Relaxed surfaces of BaGe2O5 (Cmce)

Miller indices refer to the conventional cell with roughly a = 5.6 Å, b = 10.0 Å, c = 14.6 Å. A slab's termination, or an adsorbate's site, needn't be the most stable one. Unless it was free, the lattice is the bulk crystal's, which may come from another functional.

A (001) slab with H2O added as an adsorbate (12 Ba, 24 Ge, 2 H and 61 O atoms), relaxed in r2SCAN with the first 33 atoms held:
99
Lattice="8.319 4.937 0 -8.319 4.937 0 0 0 27.8397" pbc="T T F"
O -1.414 0.858 6.843
O 1.409 0.858 6.843
Ba -5.548 3.307 6.791
Ba -0.002 3.308 6.791
Ba 5.543 3.307 6.791
O -4.187 5.796 6.843
O -1.364 5.796 6.843
O 1.36 5.795 6.843
O 4.182 5.795 6.843
O -2.775 3.281 6.939
O 2.771 3.281 6.939
O -0.002 8.218 6.939
Ge -0.003 0.024 7.543
Ge -2.776 4.961 7.542
Ge 2.771 4.961 7.542
Ge -2.776 1.672 8.049
Ge 2.771 1.672 8.05
Ge -0.002 6.609 8.05
O -5.549 4.985 8.922
O -0.003 4.985 8.922
O 5.543 4.985 8.921
O -1.385 2.413 9.057
O 1.38 2.413 9.057
O -1.393 7.35 9.056
O 1.388 7.35 9.057
O -4.158 7.35 9.057
O 4.154 7.35 9.057
O -0.002 0.035 9.275
O -2.775 4.972 9.275
O 2.771 4.972 9.275
Ge -0.002 1.695 10.053
Ge -2.775 6.631 10.053
Ge 2.771 6.632 10.053
Ge -5.548 4.986 10.649
Ge -0.002 4.986 10.65
Ge 5.544 4.985 10.649
O -0.002 3.285 11.21
O -2.775 8.222 11.21
O 2.771 8.222 11.21
O -1.358 0.902 11.33
O 1.353 0.903 11.329
O -4.131 5.839 11.329
O -1.42 5.84 11.33
O 1.415 5.84 11.33
O 4.126 5.84 11.329
Ba -2.776 3.328 11.505
Ba 2.77 3.329 11.505
Ba -0.002 8.266 11.509
Ba -0.003 1.607 13.832
Ba -2.776 6.546 13.826
Ba 2.77 6.548 13.835
O -4.129 4.036 14.007
O -1.419 4.035 14.008
O 1.415 4.036 14.008
O 4.127 4.035 14.006
O -1.359 8.966 14.017
O 1.351 8.974 14.008
O -2.774 1.652 14.129
O 2.77 1.654 14.123
O -0.006 6.59 14.135
Ge -5.549 4.89 14.684
Ge -0.002 4.888 14.692
Ge 5.543 4.889 14.69
Ge -2.772 3.247 15.283
Ge 2.769 3.242 15.279
Ge -0.001 8.174 15.296
O -2.771 4.91 16.06
O 2.778 4.9 16.06
O -0.008 9.839 16.066
O -4.153 2.529 16.28
O -1.39 2.528 16.281
O 1.389 2.523 16.278
O 4.153 2.52 16.273
O -1.377 7.464 16.308
O 1.39 7.462 16.276
O -5.549 4.894 16.412
O 0.003 4.892 16.418
O 5.545 4.888 16.419
Ge 0.002 3.271 17.285
Ge -2.784 8.197 17.277
Ge 2.773 8.205 17.283
Ge -2.768 4.923 17.792
Ge 2.778 4.915 17.792
Ge 0.009 9.861 17.795
O 0.003 1.665 18.397
O -2.782 6.601 18.407
O 2.784 6.594 18.395
O -4.183 4.089 18.489
O -1.361 4.083 18.493
O 1.37 4.077 18.493
O 4.189 4.073 18.493
O 6.901 4.115 18.508
Ba -5.555 6.566 18.55
O 1.413 9.02 18.491
Ba -2.776 1.652 18.554
Ba 0.028 6.546 18.63
H -1.434 8.418 20.134
H -2.151 7.308 20.884
O -1.315 7.785 20.883

A (001) slab with H2O added as an adsorbate (12 Ba, 24 Ge, 2 H and 61 O atoms), relaxed in r2SCAN with the first 33 atoms held:
99
Lattice="8.319 4.937 0 -8.319 4.937 0 0 0 27.8397" pbc="T T F"
O -1.414 0.858 6.843
O 1.409 0.858 6.843
Ba -5.548 3.307 6.791
Ba -0.002 3.308 6.791
Ba 5.543 3.307 6.791
O -4.187 5.796 6.843
O -1.364 5.796 6.843
O 1.36 5.795 6.843
O 4.182 5.795 6.843
O -2.775 3.281 6.939
O 2.771 3.281 6.939
O -0.002 8.218 6.939
Ge -0.003 0.024 7.543
Ge -2.776 4.961 7.542
Ge 2.771 4.961 7.542
Ge -2.776 1.672 8.049
Ge 2.771 1.672 8.05
Ge -0.002 6.609 8.05
O -5.549 4.985 8.922
O -0.003 4.985 8.922
O 5.543 4.985 8.921
O -1.385 2.413 9.057
O 1.38 2.413 9.057
O -1.393 7.35 9.056
O 1.388 7.35 9.057
O -4.158 7.35 9.057
O 4.154 7.35 9.057
O -0.002 0.035 9.275
O -2.775 4.972 9.275
O 2.771 4.972 9.275
Ge -0.002 1.695 10.053
Ge -2.775 6.631 10.053
Ge 2.771 6.632 10.053
Ge -5.548 4.986 10.649
Ge -0.002 4.986 10.649
Ge 5.544 4.986 10.649
O -0.002 3.285 11.21
O -2.775 8.222 11.21
O 2.771 8.222 11.21
O -1.358 0.902 11.33
O 1.353 0.903 11.329
O -4.131 5.84 11.329
O -1.42 5.84 11.33
O 1.415 5.84 11.33
O 4.126 5.84 11.329
Ba -2.775 3.328 11.506
Ba 2.77 3.329 11.506
Ba -0.002 8.266 11.509
Ba -0.004 1.608 13.833
Ba -2.776 6.547 13.826
Ba 2.77 6.549 13.835
O -4.13 4.038 14.007
O -1.419 4.036 14.008
O 1.414 4.037 14.008
O 4.126 4.036 14.007
O -1.36 8.967 14.018
O 1.351 8.976 14.009
O -2.775 1.652 14.13
O 2.77 1.655 14.123
O -0.007 6.591 14.136
Ge -5.549 4.891 14.686
Ge -0.003 4.89 14.693
Ge 5.543 4.89 14.692
Ge -2.773 3.248 15.284
Ge 2.768 3.243 15.28
Ge -0.002 8.175 15.297
O -2.771 4.91 16.06
O 2.777 4.901 16.061
O -0.008 9.839 16.068
O -4.154 2.53 16.28
O -1.391 2.528 16.28
O 1.389 2.524 16.279
O 4.152 2.521 16.274
O -1.377 7.466 16.309
O 1.39 7.462 16.277
O -5.548 4.894 16.413
O 0.002 4.893 16.419
O 5.544 4.888 16.421
Ge 0.001 3.271 17.285
Ge -2.786 8.196 17.278
Ge 2.772 8.206 17.284
Ge -2.769 4.925 17.793
Ge 2.778 4.915 17.793
Ge 0.008 9.86 17.798
O 0.002 1.665 18.398
O -2.781 6.604 18.404
O 2.784 6.595 18.396
O -4.183 4.09 18.489
O -1.362 4.084 18.493
O 1.369 4.077 18.494
O 4.188 4.074 18.495
O 6.899 4.116 18.511
O 1.412 9.019 18.492
Ba -2.776 1.653 18.55
Ba 0.024 6.547 18.632
Ba -5.553 6.566 18.552
H -1.416 8.438 20.134
O -1.217 7.858 20.908
H -2.06 7.446 21.111

A (001) slab with NH3 added as an adsorbate (12 Ba, 24 Ge, 3 H, 1 N and 60 O atoms), relaxed in r2SCAN with the first 33 atoms held:
100
Lattice="8.319 4.937 0 -8.319 4.937 0 0 0 27.8397" pbc="T T F"
O -1.414 0.858 6.843
O 1.409 0.858 6.843
Ba -5.548 3.307 6.791
Ba -0.002 3.308 6.791
Ba 5.543 3.307 6.791
O -4.187 5.796 6.843
O -1.364 5.796 6.843
O 1.36 5.795 6.843
O 4.182 5.795 6.843
O -2.775 3.281 6.939
O 2.771 3.281 6.939
O -0.002 8.218 6.939
Ge -0.003 0.024 7.543
Ge -2.776 4.961 7.542
Ge 2.771 4.961 7.542
Ge -2.776 1.672 8.049
Ge 2.771 1.672 8.05
Ge -0.002 6.609 8.05
O -5.549 4.985 8.922
O -0.003 4.985 8.922
O 5.543 4.985 8.921
O -1.385 2.413 9.057
O 1.38 2.413 9.057
O -1.393 7.35 9.056
O 1.388 7.35 9.057
O -4.158 7.35 9.057
O 4.154 7.35 9.057
O -0.002 0.035 9.275
O -2.775 4.972 9.275
O 2.771 4.972 9.275
Ge -0.002 1.695 10.053
Ge -2.775 6.631 10.053
Ge 2.771 6.632 10.053
Ge -5.549 4.986 10.649
Ge -0.003 4.986 10.65
Ge 5.543 4.986 10.649
O -0.003 3.285 11.209
O -2.776 8.222 11.209
O 2.77 8.222 11.209
O -1.358 0.903 11.329
O 1.353 0.903 11.33
O -4.131 5.84 11.33
O -1.421 5.84 11.33
O 1.415 5.84 11.329
O 4.125 5.839 11.33
Ba -2.776 3.328 11.505
Ba 2.769 3.329 11.508
Ba -0.003 8.266 11.505
Ba -0.006 1.608 13.834
Ba -2.78 6.545 13.827
Ba 2.766 6.543 13.832
O -4.136 4.035 14.009
O -1.427 4.036 14.008
O 1.411 4.037 14.006
O 4.122 4.031 14.012
O -1.363 8.971 14.007
O 1.349 8.972 14.01
O -2.781 1.651 14.127
O 2.768 1.65 14.131
O -0.008 6.589 14.124
Ge -5.554 4.887 14.695
Ge -0.007 4.888 14.685
Ge 5.539 4.888 14.689
Ge -2.783 3.246 15.283
Ge 2.764 3.235 15.293
Ge -0.008 8.178 15.281
O -2.785 4.905 16.065
O 2.769 4.896 16.066
O -0.013 9.835 16.065
O -4.166 2.522 16.277
O -1.403 2.526 16.279
O 1.371 2.522 16.272
O 4.145 2.518 16.291
O -1.392 7.457 16.277
O 1.375 7.457 16.277
O -5.557 4.887 16.421
O -0.009 4.888 16.413
O 5.537 4.886 16.417
Ge -0.007 3.263 17.285
Ge -2.783 8.195 17.284
Ge 2.764 8.201 17.287
Ge -2.787 4.916 17.798
Ge 2.765 4.908 17.798
Ge -0.011 9.846 17.797
O -0.018 1.652 18.398
O -2.777 6.594 18.41
O 2.767 6.589 18.4
O -4.192 4.069 18.496
O -1.371 4.082 18.494
O 1.351 4.077 18.494
O 4.183 4.085 18.504
Ba -0.006 6.563 18.522
Ba 5.54 6.571 18.529
O -1.424 9.01 18.499
O 1.397 9.006 18.497
Ba -5.569 6.552 18.611
H 4.551 3.122 20.503
N -4.175 7.383 21.148
H -3.438 6.738 21.402
H 3.866 2.938 21.988

A (001) slab with NH3 added as an adsorbate (12 Ba, 24 Ge, 3 H, 1 N and 60 O atoms), relaxed in r2SCAN with the first 33 atoms held:
100
Lattice="8.319 4.937 0 -8.319 4.937 0 0 0 27.8397" pbc="T T F"
O -1.414 0.858 6.843
O 1.409 0.858 6.843
Ba -5.548 3.307 6.791
Ba -0.002 3.308 6.791
Ba 5.543 3.307 6.791
O -4.187 5.796 6.843
O -1.364 5.796 6.843
O 1.36 5.795 6.843
O 4.182 5.795 6.843
O -2.775 3.281 6.939
O 2.771 3.281 6.939
O -0.002 8.218 6.939
Ge -0.003 0.024 7.543
Ge -2.776 4.961 7.542
Ge 2.771 4.961 7.542
Ge -2.776 1.672 8.049
Ge 2.771 1.672 8.05
Ge -0.002 6.609 8.05
O -5.549 4.985 8.922
O -0.003 4.985 8.922
O 5.543 4.985 8.921
O -1.385 2.413 9.057
O 1.38 2.413 9.057
O -1.393 7.35 9.056
O 1.388 7.35 9.057
O -4.158 7.35 9.057
O 4.154 7.35 9.057
O -0.002 0.035 9.275
O -2.775 4.972 9.275
O 2.771 4.972 9.275
Ge -0.002 1.695 10.053
Ge -2.775 6.631 10.053
Ge 2.771 6.632 10.053
Ge -5.548 4.986 10.649
Ge -0.002 4.986 10.65
Ge 5.544 4.986 10.649
O -0.002 3.285 11.21
O -2.775 8.222 11.21
O 2.771 8.222 11.21
O -1.358 0.903 11.329
O 1.354 0.903 11.33
O -4.131 5.84 11.33
O -1.42 5.84 11.329
O 1.416 5.84 11.33
O 4.126 5.839 11.33
Ba -2.775 3.328 11.505
Ba 2.771 3.329 11.509
Ba -0.002 8.266 11.506
Ba -0.002 1.609 13.833
Ba -2.777 6.546 13.83
Ba 2.771 6.543 13.833
O -4.132 4.034 14.008
O -1.422 4.035 14.007
O 1.417 4.037 14.009
O 4.127 4.031 14.014
O -1.357 8.971 14.008
O 1.353 8.972 14.008
O -2.776 1.651 14.128
O 2.773 1.652 14.134
O -0.004 6.59 14.125
Ge -5.549 4.887 14.693
Ge -0.002 4.888 14.685
Ge 5.544 4.888 14.689
Ge -2.778 3.246 15.282
Ge 2.77 3.236 15.295
Ge -0.002 8.18 15.28
O -2.779 4.906 16.061
O 2.773 4.898 16.069
O -0.006 9.837 16.063
O -4.159 2.524 16.279
O -1.396 2.526 16.279
O 1.379 2.523 16.277
O 4.15 2.524 16.297
O -1.385 7.46 16.278
O 1.38 7.459 16.277
O -5.551 4.888 16.419
O -0.004 4.89 16.413
O 5.544 4.887 16.417
Ge -0.002 3.264 17.285
Ge -2.773 8.198 17.284
Ge 2.769 8.204 17.287
Ge -2.781 4.92 17.794
Ge 2.769 4.912 17.8
Ge -0.005 9.849 17.795
O -0.013 1.655 18.398
O -2.77 6.598 18.404
O 2.77 6.594 18.4
O -4.187 4.076 18.495
O -1.367 4.084 18.492
O 1.357 4.08 18.497
O 4.19 4.097 18.508
Ba 0.001 6.564 18.529
Ba 5.545 6.579 18.528
O -1.416 9.012 18.497
O 1.402 9.009 18.495
Ba -5.567 6.549 18.621
H 4.277 3.358 20.454
N 4.001 2.633 21.119
H -3.474 7.065 21.36
H 3.671 3.089 21.96

A (001) slab (12 Ba, 24 Ge and 60 O atoms), relaxed in r2SCAN with the first 33 atoms held:
96
Lattice="8.319 4.937 0 -8.319 4.937 0 0 0 27.8397" pbc="T T F"
O -1.414 0.858 6.843
O 1.409 0.858 6.843
Ba -5.548 3.307 6.791
Ba -0.002 3.308 6.791
Ba 5.543 3.307 6.791
O -4.187 5.796 6.843
O -1.364 5.796 6.843
O 1.36 5.795 6.843
O 4.182 5.795 6.843
O -2.775 3.281 6.939
O 2.771 3.281 6.939
O -0.002 8.218 6.939
Ge -0.003 0.024 7.543
Ge -2.776 4.961 7.542
Ge 2.771 4.961 7.542
Ge -2.776 1.672 8.049
Ge 2.771 1.672 8.05
Ge -0.002 6.609 8.05
O -5.549 4.985 8.922
O -0.003 4.985 8.922
O 5.543 4.985 8.921
O -1.385 2.413 9.057
O 1.38 2.413 9.057
O -1.393 7.35 9.056
O 1.388 7.35 9.057
O -4.158 7.35 9.057
O 4.154 7.35 9.057
O -0.002 0.035 9.275
O -2.775 4.972 9.275
O 2.771 4.972 9.275
Ge -0.002 1.695 10.053
Ge -2.775 6.631 10.053
Ge 2.771 6.632 10.053
Ge -5.548 4.986 10.649
Ge -0.002 4.986 10.65
Ge 5.544 4.986 10.649
O -0.002 3.285 11.21
O -2.775 8.222 11.209
O 2.771 8.222 11.21
O -1.358 0.903 11.33
O 1.353 0.903 11.329
O -4.131 5.839 11.329
O -1.42 5.84 11.329
O 1.415 5.84 11.33
O 4.126 5.84 11.329
Ba -2.775 3.329 11.506
Ba 2.771 3.328 11.506
Ba -0.002 8.266 11.506
Ba -0.003 1.609 13.832
Ba -2.775 6.546 13.833
Ba 2.771 6.546 13.833
O -4.131 4.035 14.009
O -1.42 4.035 14.009
O 1.415 4.035 14.009
O 4.126 4.034 14.009
O -1.358 8.972 14.009
O 1.353 8.972 14.009
O -2.776 1.652 14.129
O 2.771 1.652 14.13
O -0.002 6.59 14.128
Ge -5.549 4.888 14.69
Ge -0.002 4.889 14.689
Ge 5.543 4.889 14.689
Ge -2.776 3.243 15.285
Ge 2.77 3.242 15.286
Ge -0.003 8.18 15.285
O -2.776 4.902 16.064
O 2.77 4.902 16.063
O -0.003 9.839 16.064
O -4.158 2.524 16.282
O -1.393 2.524 16.281
O 1.386 2.524 16.281
O 4.153 2.524 16.282
O -1.386 7.461 16.281
O 1.379 7.461 16.282
O -5.549 4.889 16.417
O -0.003 4.89 16.416
O 5.543 4.889 16.417
Ge -0.003 3.265 17.288
Ge -2.775 8.202 17.289
Ge 2.77 8.202 17.289
Ge -2.775 4.913 17.797
Ge 2.771 4.913 17.797
Ge -0.003 9.85 17.797
O -0.002 1.656 18.399
O -2.775 6.593 18.4
O 2.77 6.593 18.4
O -4.187 4.079 18.496
O -1.363 4.079 18.495
O 1.36 4.078 18.495
O 4.182 4.08 18.496
Ba -5.549 6.566 18.549
Ba -0.002 6.567 18.548
Ba 5.544 6.567 18.548
O -1.414 9.015 18.495
O 1.409 9.016 18.496
